Relaxed structures from a DFT study of Ga on Si's site at the C core of the basal 30° Shockley partial in SiC (P63mc)

They can include metastable forms and reference structures, such as a clean host or a free molecule. Learned potentials proposed many of the starting structures, and made any amorphous part.

The defect in the dipole's cell (C448GaSi447, net moment 1 μB), relaxed in r2SCAN:
896
Lattice="19.1785 -20.1684 -0.681 18.2296 20.1684 0.7312 0 0 12.3107" pbc="T T T"
Si 20.817 -2.199 0.13
C 15.393 -0.328 0.08
C 17.271 -17.957 0.194
Si 20.839 -17.334 0.201
C 20.896 -5.353 0.24
Si 19.104 -4.728 0.226
C 19.051 -2.833 0.154
C 24.431 -2.799 0.184
Si 15.489 -2.218 0.185
Si 26.208 -2.137 0.196
C 15.554 -15.435 0.286
C 20.89 -15.443 0.253
Si 19.116 -14.809 0.262
C 19.142 -12.914 0.292
C 24.501 -12.922 0.319
Si 15.586 -12.289 0.324
Si 20.927 -12.29 0.293
C 15.593 -10.404 0.324
C 20.933 -10.398 0.303
Si 17.369 -9.772 0.301
Si 22.714 -9.761 0.325
C 17.361 -7.879 0.282
C 22.706 -7.86 0.318
Si 15.582 -7.261 0.295
Si 20.918 -7.244 0.283
C 15.561 -5.375 0.266
Si 13.78 -4.755 0.304
Si 24.473 -4.695 0.278
C 13.738 -2.86 0.264
Si 10.227 -2.333 0.308
C 13.807 -12.904 0.363
C 10.257 -10.393 0.425
C 26.288 -10.399 0.387
Si 12.037 -9.776 0.373
C 12.032 -7.893 0.352
Si 10.251 -7.289 0.412
Si 26.285 -7.209 0.394
C 10.246 -5.415 0.413
C 26.28 -5.298 0.359
Si 28.071 -9.764 0.454
C 28.067 -7.853 0.479
Si 8.472 -4.789 0.493
Si 29.895 -4.697 0.545
C 8.47 -2.906 0.534
C 31.673 -5.349 0.598
C 29.94 -2.8 0.605
C 3.219 -2.848 0.669
Si 4.998 -2.229 0.653
Si 31.754 -2.191 0.691
Ga 8.648 0.276 0.664
C 5.08 -0.333 0.759
C 31.881 -0.296 0.838
Si 3.329 0.31 0.784
Si 35.422 0.321 0.841
Si 30.143 0.344 0.911
C 3.43 2.2 0.882
C 8.882 2.227 1.044
C 30.203 2.242 1.026
Si 7.065 2.8 0.964
Si 33.741 2.845 0.963
C 7.09 4.699 1.008
Si 5.305 5.343 0.972
Si 7.112 7.865 1.046
Si 28.481 2.971 1.142
Si 10.698 5.308 1.132
Si 32.019 5.374 1.069
C 10.691 7.221 1.129
C 28.491 4.826 1.163
Si 26.711 5.419 1.24
C 26.709 7.296 1.23
Si 12.474 7.858 1.209
Si 28.488 7.903 1.171
C 12.466 9.758 1.218
Si 24.926 10.396 1.226
C 24.927 12.276 1.22
Si 12.473 12.925 1.25
C 24.998 2.252 1.315
C 12.498 4.69 1.261
C 23.182 4.752 1.321
Si 16.078 5.351 1.328
Si 21.404 5.372 1.342
C 16.053 7.247 1.285
C 21.384 7.263 1.309
Si 17.828 7.876 1.305
Si 23.154 7.895 1.283
C 17.818 9.765 1.293
C 23.149 9.774 1.265
Si 14.249 10.392 1.263
Si 19.597 10.398 1.292
C 14.254 12.293 1.284
C 19.603 12.291 1.3
Si 17.827 12.915 1.309
Si 23.156 12.903 1.269
C 17.852 14.805 1.341
C 23.171 14.783 1.301
Si 16.081 15.439 1.34
Si 21.408 15.428 1.338
Si 25.073 0.352 1.436
C 14.34 2.193 1.42
C 19.706 2.216 1.426
Si 12.524 2.793 1.358
Si 17.918 2.838 1.425
Si 23.223 2.864 1.371
C 17.866 4.726 1.358
C 16.132 17.334 1.402
Si 17.922 17.963 1.42
C 23.342 -0.297 1.525
Si 19.806 0.321 1.532
C 18.003 19.859 1.499
C 18.058 -0.321 1.57
Si 14.445 0.302 1.589
C 19.933 -17.959 1.725
Si 18.168 -17.329 1.742
C 16.391 -2.845 1.724
C 21.729 -2.822 1.692
Si 18.149 -2.21 1.681
Si 23.5 -2.181 1.688
C 12.643 -0.346 1.674
C 18.217 -15.439 1.795
Si 16.448 -14.806 1.825
Si 21.794 -14.814 1.802
C 21.819 -12.915 1.831
Si 18.253 -12.29 1.835
C 18.26 -10.401 1.839
Si 20.039 -9.767 1.839
C 14.693 -7.88 1.843
C 20.03 -7.871 1.824
Si 18.247 -7.252 1.814
C 18.224 -5.364 1.776
C 23.581 -5.333 1.819
Si 16.44 -4.738 1.787
Si 21.781 -4.717 1.773
C 27.207 -2.72 1.816
Si 12.818 -2.23 1.791
C 16.472 -12.913 1.854
Si 12.925 -12.276 1.912
Si 23.607 -12.291 1.855
C 12.928 -10.398 1.904
C 23.61 -10.394 1.871
Si 14.702 -9.772 1.865
Si 25.394 -9.757 1.917
C 25.387 -7.845 1.922
Si 12.912 -7.266 1.878
Si 23.597 -7.229 1.862
C 12.89 -5.377 1.859
Si 11.109 -4.757 1.933
Si 27.191 -4.653 1.904
C 11.055 -2.822 1.929
Si 9.364 -9.777 1.972
C 9.361 -7.901 1.957
Si 7.587 -7.28 2.019
Si 28.966 -7.221 2.036
C 7.594 -5.405 2.043
C 28.975 -5.316 2.052
Si 5.832 -4.756 2.106
Si 7.645 -2.254 2.131
Si 29.052 -2.158 2.145
Si 32.581 -4.721 2.161
C 5.865 -2.868 2.168
C 32.632 -2.824 2.229
Si 2.347 -2.21 2.22
Si 34.432 -2.2 2.269
C 7.751 -0.391 2.298
C 2.42 -0.315 2.3
Si 0.668 0.318 2.32
Si 6.006 0.284 2.312
Si 27.635 0.55 2.347
C 34.521 -0.305 2.368
Si 32.763 0.33 2.404
Si 4.346 2.822 2.44
C 29.274 -0.293 2.456
C 6.125 2.178 2.46
C 32.846 2.22 2.497
C 4.395 4.716 2.494
Si 9.783 2.764 2.643
Si 31.093 2.861 2.567
C 9.799 4.675 2.649
C 31.126 4.75 2.614
Si 8.004 5.321 2.571
C 8.008 7.231 2.591
C 27.62 2.368 2.705
Si 29.371 5.417 2.694
C 29.378 7.294 2.702
Si 9.794 7.856 2.659
C 9.788 9.761 2.683
Si 11.57 10.396 2.748
Si 25.852 2.917 2.824
C 25.828 4.79 2.797
Si 13.396 5.334 2.803
Si 24.055 5.396 2.844
C 13.376 7.235 2.764
C 24.043 7.28 2.82
Si 15.155 7.868 2.812
Si 20.494 7.883 2.846
Si 25.818 7.901 2.776
C 15.145 9.761 2.808
C 20.485 9.769 2.83
C 25.815 9.775 2.757
Si 16.926 10.395 2.83
Si 22.261 10.4 2.809
C 11.57 12.304 2.774
C 16.932 12.292 2.843
C 22.266 12.287 2.811
Si 15.153 12.917 2.832
Si 20.494 12.913 2.84
C 11.608 2.148 2.901
C 22.356 2.229 2.929
Si 15.24 2.826 2.949
C 15.192 4.715 2.868
C 20.527 4.735 2.892
Si 18.746 5.361 2.889
C 18.721 7.255 2.85
C 15.178 14.809 2.864
C 20.515 14.799 2.871
Si 18.748 15.435 2.89
C 18.794 17.329 2.949
C 26.054 -0.247 2.989
Si 22.446 0.335 3.044
C 17.037 2.207 2.973
Si 20.577 2.847 2.951
C 15.397 -0.333 3.121
C 20.699 -0.311 3.09
Si 17.146 0.311 3.082
C 19.049 -2.834 3.234
Si 15.487 -2.221 3.248
Si 20.814 -2.199 3.21
C 17.271 -17.956 3.272
Si 20.836 -17.331 3.277
C 20.888 -15.441 3.331
Si 19.114 -14.808 3.34
C 15.561 -5.375 3.34
C 20.895 -5.353 3.319
Si 19.104 -4.729 3.304
C 13.736 -2.864 3.317
C 24.448 -2.787 3.26
Si 26.236 -2.117 3.28
Si 11.778 0.265 3.285
C 15.554 -15.434 3.363
C 13.807 -12.904 3.44
C 19.142 -12.913 3.369
C 24.5 -12.92 3.396
Si 15.586 -12.288 3.4
Si 20.926 -12.289 3.371
C 15.593 -10.404 3.398
C 20.932 -10.397 3.381
Si 12.037 -9.776 3.449
Si 17.369 -9.772 3.378
Si 22.714 -9.762 3.403
C 12.033 -7.894 3.428
C 17.361 -7.879 3.358
C 22.705 -7.861 3.396
Si 15.582 -7.261 3.372
Si 20.918 -7.244 3.361
C 26.282 -5.298 3.435
Si 13.78 -4.756 3.375
Si 24.479 -4.689 3.355
C 10.257 -10.391 3.502
C 26.288 -10.399 3.466
Si 28.071 -9.764 3.532
Si 10.252 -7.289 3.48
Si 26.285 -7.209 3.47
C 10.246 -5.417 3.483
C 28.067 -7.852 3.556
Si 8.473 -4.794 3.581
Si 29.894 -4.698 3.627
C 8.471 -2.924 3.647
Si 10.219 -2.312 3.586
C 31.672 -5.349 3.677
C 3.215 -2.847 3.742
C 29.936 -2.802 3.695
Si 4.992 -2.222 3.726
Si 31.749 -2.186 3.776
C 5.059 -0.327 3.816
Si 3.318 0.313 3.849
C 31.861 -0.293 3.935
Si 8.574 0.264 3.864
Si 35.423 0.321 3.919
Si 30.103 0.352 4.006
C 3.426 2.204 3.957
Si 7.037 2.807 4.037
Si 33.741 2.846 4.04
Si 5.301 5.346 4.05
C 8.814 2.145 4.103
C 30.206 2.24 4.11
C 7.083 4.7 4.085
Si 32.02 5.374 4.147
Si 7.112 7.865 4.124
C 10.209 -0.503 4.155
Si 28.475 2.927 4.229
C 28.487 4.802 4.244
Si 10.703 5.313 4.209
C 10.694 7.224 4.209
Si 28.488 7.905 4.249
C 12.505 4.695 4.335
Si 26.713 5.414 4.318
C 26.71 7.293 4.308
Si 12.475 7.859 4.288
C 12.466 9.759 4.296
C 23.149 9.774 4.342
Si 14.25 10.393 4.341
Si 24.926 10.397 4.303
C 24.928 12.278 4.297
Si 12.472 12.925 4.328
Si 23.157 12.905 4.345
C 24.998 2.261 4.389
Si 12.539 2.802 4.427
Si 23.224 2.865 4.445
C 17.865 4.725 4.436
C 23.182 4.753 4.398
Si 16.077 5.35 4.406
Si 21.405 5.372 4.419
C 16.052 7.246 4.363
C 21.384 7.264 4.386
Si 17.828 7.876 4.382
Si 23.154 7.895 4.361
C 17.818 9.765 4.371
Si 19.596 10.398 4.37
C 14.254 12.293 4.361
C 19.603 12.291 4.378
Si 17.827 12.915 4.387
C 17.852 14.804 4.419
C 23.171 14.787 4.375
Si 16.081 15.439 4.418
Si 21.408 15.429 4.414
Si 25.113 0.369 4.497
C 14.359 2.194 4.493
C 19.704 2.215 4.505
Si 17.916 2.836 4.503
C 16.133 17.334 4.48
Si 17.922 17.964 4.498
C 18.039 -0.32 4.649
C 23.363 -0.289 4.585
Si 19.796 0.32 4.61
C 18.003 19.859 4.579
C 12.843 -0.364 4.735
Si 14.533 0.3 4.653
C 19.934 -17.959 4.803
Si 18.168 -17.329 4.82
Si 21.783 -4.716 4.85
C 16.381 -2.842 4.801
C 21.733 -2.819 4.767
Si 18.141 -2.209 4.758
Si 23.505 -2.174 4.76
C 18.217 -15.439 4.874
Si 16.447 -14.805 4.903
Si 21.791 -14.81 4.88
C 16.471 -12.912 4.932
C 21.818 -12.913 4.909
Si 18.252 -12.29 4.913
Si 23.607 -12.292 4.933
C 18.26 -10.401 4.917
C 23.61 -10.395 4.95
Si 14.708 -9.778 4.942
Si 20.039 -9.768 4.917
C 14.705 -7.894 4.921
C 20.029 -7.871 4.902
Si 18.246 -7.252 4.892
Si 23.598 -7.229 4.938
C 12.927 -5.419 4.936
C 18.221 -5.364 4.854
C 23.582 -5.334 4.893
Si 16.435 -4.737 4.864
C 27.198 -2.73 4.897
Si 12.87 -2.259 4.867
Si 12.925 -12.275 4.989
C 12.929 -10.398 4.981
Si 9.366 -9.773 5.05
Si 25.394 -9.757 4.995
C 9.364 -7.894 5.035
C 25.388 -7.845 4.999
Si 12.93 -7.287 4.955
Si 11.152 -4.838 5.007
Si 27.188 -4.656 4.983
C 11.165 -3.009 5.003
Si 7.586 -7.282 5.098
Si 28.965 -7.223 5.114
C 7.588 -5.41 5.122
C 28.973 -5.319 5.131
Si 5.827 -4.758 5.183
Si 32.583 -4.722 5.238
C 5.841 -2.871 5.245
Si 7.599 -2.25 5.2
Si 29.023 -2.147 5.224
C 32.637 -2.827 5.305
Si 2.351 -2.209 5.298
Si 34.434 -2.201 5.345
C 7.61 -0.357 5.321
C 2.43 -0.313 5.382
C 34.528 -0.306 5.444
Si 0.672 0.318 5.401
Si 5.924 0.303 5.383
C 29.162 -0.262 5.517
Si 32.775 0.331 5.473
C 6.1 2.19 5.538
Si 4.334 2.833 5.519
C 32.85 2.221 5.575
Si 31.098 2.863 5.641
C 4.389 4.722 5.572
Si 8.005 5.314 5.645
Si 9.8 2.744 5.696
C 9.8 4.658 5.712
C 31.128 4.751 5.691
C 8.01 7.226 5.668
Si 9.794 7.855 5.737
C 27.591 2.372 5.778
Si 29.373 5.42 5.763
C 13.376 7.233 5.843
C 29.378 7.296 5.776
C 9.787 9.76 5.761
C 25.816 9.776 5.833
Si 11.57 10.396 5.826
C 10.244 -0.516 5.897
Si 25.838 2.928 5.899
C 15.191 4.715 5.949
C 25.822 4.797 5.876
Si 13.396 5.33 5.883
Si 24.051 5.399 5.921
C 18.722 7.255 5.928
C 24.042 7.282 5.897
Si 15.155 7.867 5.89
Si 20.494 7.883 5.923
Si 25.818 7.902 5.852
C 15.144 9.76 5.886
C 20.486 9.769 5.907
Si 16.926 10.395 5.908
Si 22.262 10.4 5.886
C 11.569 12.303 5.852
C 16.932 12.291 5.921
C 22.267 12.289 5.888
Si 15.153 12.916 5.91
Si 20.495 12.914 5.917
C 15.179 14.808 5.942
C 20.516 14.8 5.949
C 25.947 -0.284 6.046
C 11.64 2.157 5.955
C 22.36 2.229 6.006
Si 15.238 2.825 6.028
Si 20.579 2.847 6.028
C 20.529 4.735 5.969
Si 18.747 5.361 5.966
Si 18.749 15.436 5.968
C 18.796 17.33 6.027
Si 22.457 0.335 6.112
Si 27.59 0.554 6.142
C 17.037 2.207 6.055
C 15.396 -0.33 6.231
C 20.706 -0.311 6.162
Si 11.869 0.266 6.19
Si 17.146 0.312 6.18
C 19.05 -2.833 6.308
C 24.431 -2.799 6.339
Si 15.491 -2.219 6.339
Si 20.816 -2.199 6.285
C 17.271 -17.957 6.351
Si 20.836 -17.332 6.357
C 15.554 -15.434 6.442
C 20.889 -15.442 6.409
Si 19.115 -14.809 6.418
C 19.142 -12.913 6.447
Si 20.927 -12.29 6.449
C 17.362 -7.879 6.438
Si 20.918 -7.244 6.438
C 15.562 -5.376 6.421
C 20.896 -5.353 6.395
Si 19.104 -4.729 6.381
Si 24.473 -4.695 6.433
C 13.742 -2.864 6.416
Si 26.208 -2.137 6.352
C 13.807 -12.904 6.518
C 24.503 -12.926 6.474
Si 15.586 -12.289 6.48
C 15.593 -10.404 6.478
C 20.933 -10.398 6.459
C 26.288 -10.401 6.543
Si 12.037 -9.777 6.528
Si 17.37 -9.772 6.457
Si 22.714 -9.762 6.481
C 12.033 -7.895 6.506
C 22.706 -7.86 6.473
Si 15.583 -7.262 6.45
Si 26.284 -7.209 6.549
C 26.28 -5.298 6.515
Si 13.782 -4.757 6.457
Si 10.249 -2.322 6.478
C 10.258 -10.393 6.579
Si 28.071 -9.764 6.61
C 28.066 -7.852 6.635
Si 10.252 -7.29 6.566
C 10.249 -5.419 6.566
Si 8.478 -4.79 6.645
Si 29.895 -4.697 6.7
C 8.487 -2.913 6.685
C 31.673 -5.349 6.754
C 3.218 -2.846 6.824
C 29.94 -2.8 6.76
Si 4.996 -2.223 6.809
Si 31.754 -2.191 6.847
Si 8.668 0.248 6.753
C 5.07 -0.329 6.917
Si 3.324 0.312 6.942
C 31.881 -0.296 6.994
Si 35.421 0.321 6.998
C 3.426 2.203 7.038
Si 30.143 0.344 7.066
Si 7.053 2.787 7.104
Si 33.741 2.845 7.119
Si 5.305 5.338 7.126
C 8.852 2.116 7.156
C 30.203 2.242 7.181
C 7.092 4.686 7.16
Si 32.019 5.374 7.225
Si 7.113 7.862 7.201
Si 28.481 2.971 7.297
C 28.491 4.826 7.318
Si 10.699 5.3 7.285
C 10.691 7.215 7.285
Si 28.488 7.902 7.326
C 12.5 4.687 7.416
Si 26.711 5.419 7.395
C 16.054 7.247 7.44
C 26.709 7.296 7.386
Si 12.474 7.856 7.365
Si 23.154 7.894 7.439
C 12.465 9.757 7.374
C 17.818 9.765 7.448
C 23.149 9.773 7.42
Si 14.249 10.392 7.419
Si 19.597 10.398 7.448
Si 24.926 10.395 7.38
C 14.253 12.292 7.439
C 24.927 12.275 7.375
Si 12.473 12.925 7.405
Si 23.157 12.905 7.423
C 24.998 2.252 7.47
Si 12.528 2.789 7.506
Si 23.223 2.864 7.526
C 17.867 4.726 7.513
C 23.182 4.752 7.476
Si 16.079 5.351 7.483
Si 21.404 5.371 7.497
C 21.384 7.263 7.464
Si 17.829 7.876 7.46
C 19.603 12.291 7.455
Si 17.827 12.915 7.465
C 17.852 14.804 7.497
C 23.172 14.788 7.455
Si 16.081 15.439 7.496
Si 21.409 15.429 7.493
Si 25.073 0.352 7.591
C 14.344 2.191 7.575
C 19.707 2.216 7.581
Si 17.919 2.837 7.58
C 16.132 17.334 7.558
Si 17.921 17.964 7.576
C 18.059 -0.321 7.724
C 23.342 -0.297 7.68
Si 14.458 0.299 7.744
Si 19.807 0.321 7.687
C 18.002 19.859 7.658
C 21.729 -2.822 7.847
Si 18.15 -2.21 7.835
Si 23.5 -2.181 7.843
C 12.674 -0.355 7.828
C 19.934 -17.96 7.882
Si 18.169 -17.329 7.898
C 18.225 -5.365 7.932
Si 16.441 -4.739 7.942
Si 21.781 -4.717 7.929
C 16.393 -2.846 7.879
Si 12.832 -2.238 7.947
C 18.217 -15.44 7.951
Si 16.448 -14.806 7.98
Si 21.796 -14.816 7.957
C 16.472 -12.913 8.01
C 21.82 -12.916 7.986
Si 18.253 -12.29 7.991
Si 23.608 -12.294 8.01
C 18.26 -10.402 7.995
C 23.61 -10.396 8.027
Si 14.703 -9.773 8.02
Si 20.039 -9.768 7.994
C 14.696 -7.883 7.998
C 20.03 -7.872 7.979
Si 12.915 -7.27 8.033
Si 18.248 -7.253 7.97
Si 23.597 -7.229 8.017
C 12.897 -5.384 8.014
C 23.581 -5.333 7.974
C 27.207 -2.72 7.971
Si 12.925 -12.277 8.068
C 12.929 -10.4 8.059
Si 9.364 -9.779 8.127
Si 25.394 -9.758 8.072
C 9.362 -7.903 8.111
C 25.387 -7.846 8.077
Si 11.117 -4.768 8.085
Si 27.191 -4.653 8.06
C 11.074 -2.846 8.082
Si 7.588 -7.283 8.172
Si 28.965 -7.221 8.191
C 7.596 -5.41 8.193
C 28.975 -5.316 8.208
Si 5.838 -4.755 8.259
Si 32.581 -4.721 8.317
C 5.876 -2.861 8.319
Si 7.665 -2.265 8.265
Si 29.052 -2.159 8.3
C 7.832 -0.373 8.343
C 32.632 -2.824 8.385
Si 2.347 -2.21 8.375
Si 34.431 -2.2 8.424
Si 6.033 0.283 8.44
C 2.422 -0.315 8.459
C 34.521 -0.305 8.525
Si 0.669 0.319 8.479
Si 27.635 0.55 8.503
C 29.274 -0.292 8.611
Si 32.763 0.33 8.56
C 6.131 2.171 8.612
Si 4.349 2.818 8.594
C 4.398 4.712 8.649
C 32.846 2.22 8.653
Si 31.093 2.861 8.722
Si 8.004 5.309 8.723
C 8.01 7.223 8.746
Si 9.785 2.727 8.786
C 9.795 4.647 8.789
C 31.126 4.75 8.77
Si 29.371 5.417 8.849
Si 9.794 7.854 8.812
C 9.787 9.759 8.838
C 27.62 2.368 8.86
C 13.377 7.234 8.918
C 29.377 7.294 8.857
Si 25.818 7.901 8.931
C 25.815 9.774 8.912
Si 11.57 10.395 8.903
C 11.569 12.303 8.929
C 11.614 2.137 9.047
Si 25.852 2.917 8.979
C 15.193 4.715 9.022
C 20.528 4.735 9.048
C 25.828 4.79 8.952
Si 13.398 5.332 8.956
Si 18.746 5.361 9.045
Si 24.055 5.395 8.999
C 18.721 7.255 9.006
C 24.043 7.28 8.975
Si 15.155 7.868 8.967
Si 20.494 7.883 9.001
C 15.144 9.761 8.963
C 20.486 9.769 8.985
Si 16.926 10.395 8.985
Si 22.262 10.4 8.964
C 16.932 12.291 8.999
C 22.266 12.287 8.965
Si 15.153 12.916 8.987
Si 20.495 12.913 8.994
C 15.178 14.809 9.019
C 20.515 14.8 9.026
Si 18.749 15.435 9.045
C 26.054 -0.247 9.145
C 17.04 2.206 9.128
C 22.356 2.229 9.084
Si 15.242 2.826 9.102
Si 20.577 2.847 9.106
C 18.795 17.329 9.104
C 20.699 -0.311 9.245
Si 17.153 0.311 9.238
Si 22.446 0.335 9.2
C 15.407 -0.334 9.277
C 17.271 -17.957 9.428
Si 20.842 -17.334 9.433
C 19.049 -2.833 9.39
C 24.447 -2.786 9.415
Si 15.493 -2.222 9.405
Si 20.814 -2.199 9.365
Si 26.236 -2.117 9.435
Si 11.809 0.254 9.415
C 15.554 -15.434 9.519
C 20.891 -15.444 9.486
Si 19.116 -14.81 9.495
C 19.143 -12.914 9.525
Si 20.927 -12.291 9.526
C 20.933 -10.399 9.536
Si 17.37 -9.773 9.534
C 17.362 -7.88 9.514
Si 15.583 -7.262 9.527
Si 20.918 -7.244 9.517
C 15.563 -5.377 9.496
C 20.895 -5.353 9.475
Si 13.783 -4.76 9.531
Si 19.104 -4.729 9.46
Si 24.479 -4.689 9.51
C 13.744 -2.868 9.475
C 13.807 -12.904 9.596
C 24.502 -12.924 9.551
Si 15.586 -12.289 9.556
C 15.593 -10.405 9.553
C 26.288 -10.401 9.62
Si 12.038 -9.778 9.604
Si 22.714 -9.763 9.558
C 12.035 -7.896 9.584
C 22.705 -7.862 9.551
Si 10.254 -7.295 9.635
Si 26.285 -7.209 9.625
C 10.25 -5.425 9.637
C 26.282 -5.298 9.59
C 10.257 -10.392 9.658
Si 28.071 -9.765 9.686
C 28.067 -7.853 9.711
Si 8.477 -4.806 9.73
Si 10.232 -2.341 9.713
C 31.672 -5.349 9.832
Si 29.894 -4.698 9.783
C 8.479 -2.94 9.785
C 3.22 -2.847 9.895
C 29.936 -2.802 9.85
Si 5 -2.228 9.877
Si 31.748 -2.186 9.932
C 5.092 -0.333 9.959
Si 8.61 0.246 9.978
Si 3.334 0.311 10.002
C 31.86 -0.293 10.09
Si 35.424 0.321 10.074
C 3.436 2.2 10.114
Si 30.102 0.352 10.162
Si 7.048 2.795 10.191
Si 33.741 2.846 10.196
C 7.088 4.691 10.24
Si 5.305 5.34 10.205
C 10.247 -0.531 10.255
C 8.825 2.127 10.257
C 30.206 2.24 10.265
Si 32.02 5.374 10.302
Si 7.113 7.862 10.278
Si 28.475 2.927 10.384
C 28.487 4.802 10.399
Si 10.703 5.306 10.356
C 10.693 7.219 10.358
Si 12.475 7.857 10.441
Si 28.488 7.904 10.404
C 24.998 2.261 10.544
C 12.506 4.692 10.486
Si 26.713 5.413 10.473
C 16.052 7.246 10.518
C 21.384 7.264 10.542
C 26.71 7.293 10.463
Si 17.828 7.876 10.538
Si 23.154 7.895 10.516
C 12.466 9.757 10.451
C 17.818 9.765 10.526
C 23.149 9.774 10.497
Si 14.249 10.392 10.496
Si 19.596 10.398 10.525
Si 24.926 10.396 10.458
C 14.253 12.293 10.517
C 19.603 12.291 10.533
C 24.928 12.277 10.452
Si 12.472 12.925 10.483
Si 17.827 12.915 10.543
Si 23.157 12.904 10.498
C 23.172 14.786 10.526
C 14.361 2.195 10.647
Si 12.54 2.801 10.575
Si 23.224 2.865 10.601
C 17.865 4.725 10.591
C 23.182 4.753 10.554
Si 16.077 5.35 10.561
Si 21.405 5.372 10.574
C 17.852 14.804 10.574
Si 16.081 15.438 10.574
Si 21.409 15.428 10.568
C 16.133 17.334 10.635
C 23.362 -0.289 10.741
Si 25.113 0.369 10.652
C 19.704 2.215 10.661
Si 17.916 2.836 10.659
Si 17.923 17.963 10.653
C 18.004 19.859 10.735
C 18.041 -0.32 10.806
Si 14.546 0.303 10.808
Si 19.797 0.32 10.767
C 21.733 -2.819 10.922
Si 18.142 -2.209 10.915
Si 23.505 -2.174 10.915
C 12.856 -0.363 10.88
C 19.937 -17.961 10.958
Si 18.17 -17.33 10.975
C 18.218 -15.44 11.029
Si 21.794 -14.814 11.035
Si 18.246 -7.253 11.047
C 18.221 -5.364 11.01
C 23.582 -5.334 11.048
Si 16.436 -4.737 11.021
Si 21.783 -4.716 11.005
C 16.382 -2.842 10.959
Si 12.874 -2.261 11.021
Si 16.448 -14.806 11.058
C 16.472 -12.912 11.088
C 21.82 -12.915 11.064
Si 12.925 -12.276 11.145
Si 18.253 -12.29 11.068
Si 23.607 -12.293 11.088
C 12.929 -10.398 11.137
C 18.26 -10.402 11.072
C 23.61 -10.395 11.104
Si 14.708 -9.778 11.098
Si 20.039 -9.768 11.072
Si 25.394 -9.757 11.149
C 14.706 -7.895 11.076
C 20.029 -7.871 11.057
Si 12.931 -7.29 11.111
Si 23.598 -7.229 11.093
C 12.929 -5.422 11.092
Si 27.188 -4.656 11.138
C 11.168 -3.018 11.15
C 27.197 -2.73 11.052
Si 9.366 -9.774 11.205
C 9.365 -7.895 11.191
C 25.388 -7.845 11.154
Si 11.154 -4.849 11.163
Si 7.587 -7.283 11.253
Si 28.965 -7.223 11.269
C 7.588 -5.412 11.276
C 28.973 -5.32 11.286
Si 5.823 -4.768 11.338
Si 7.598 -2.283 11.33
Si 32.583 -4.722 11.394
C 5.836 -2.887 11.398
Si 29.022 -2.147 11.379
C 7.616 -0.426 11.371
C 32.637 -2.827 11.46
Si 2.355 -2.211 11.452
Si 34.434 -2.201 11.501
C 2.44 -0.315 11.532
Si 5.952 0.295 11.545
C 34.528 -0.306 11.599
Si 0.677 0.317 11.554
Si 32.775 0.331 11.628
C 29.162 -0.262 11.672
C 6.122 2.18 11.7
C 32.85 2.221 11.73
Si 4.346 2.826 11.677
C 4.394 4.717 11.728
Si 31.097 2.863 11.796
C 31.128 4.751 11.846
Si 8.007 5.315 11.801
C 8.009 7.227 11.823
C 10.316 -0.571 11.875
C 27.591 2.372 11.934
Si 9.803 2.757 11.864
C 9.805 4.67 11.861
Si 29.373 5.42 11.918
C 29.378 7.296 11.931
Si 9.794 7.854 11.89
C 9.788 9.759 11.915
C 25.822 4.797 12.032
Si 13.393 5.329 12.038
C 13.374 7.232 11.997
Si 15.154 7.867 12.045
Si 25.818 7.902 12.008
C 15.144 9.76 12.041
C 25.816 9.776 11.989
Si 11.57 10.396 11.981
Si 22.262 10.4 12.041
C 11.57 12.303 12.007
C 22.268 12.288 12.043
C 11.642 2.165 12.109
Si 25.838 2.928 12.054
C 15.19 4.715 12.104
C 20.529 4.735 12.125
Si 18.746 5.361 12.122
Si 24.051 5.399 12.077
C 18.722 7.255 12.083
C 24.042 7.283 12.053
Si 20.494 7.883 12.079
C 20.486 9.769 12.063
Si 16.926 10.394 12.063
C 16.932 12.291 12.076
Si 15.153 12.916 12.065
Si 20.495 12.913 12.072
C 15.179 14.808 12.097
C 20.517 14.8 12.104
Si 18.75 15.436 12.122
C 25.947 -0.284 12.201
C 17.035 2.207 12.211
C 22.36 2.229 12.161
Si 15.236 2.826 12.184
Si 20.579 2.847 12.183
C 18.798 17.33 12.181
C 20.707 -0.311 12.318
Si 11.877 0.287 12.33
Si 17.145 0.312 12.338
Si 22.457 0.335 12.267
Si 27.59 0.554 12.297
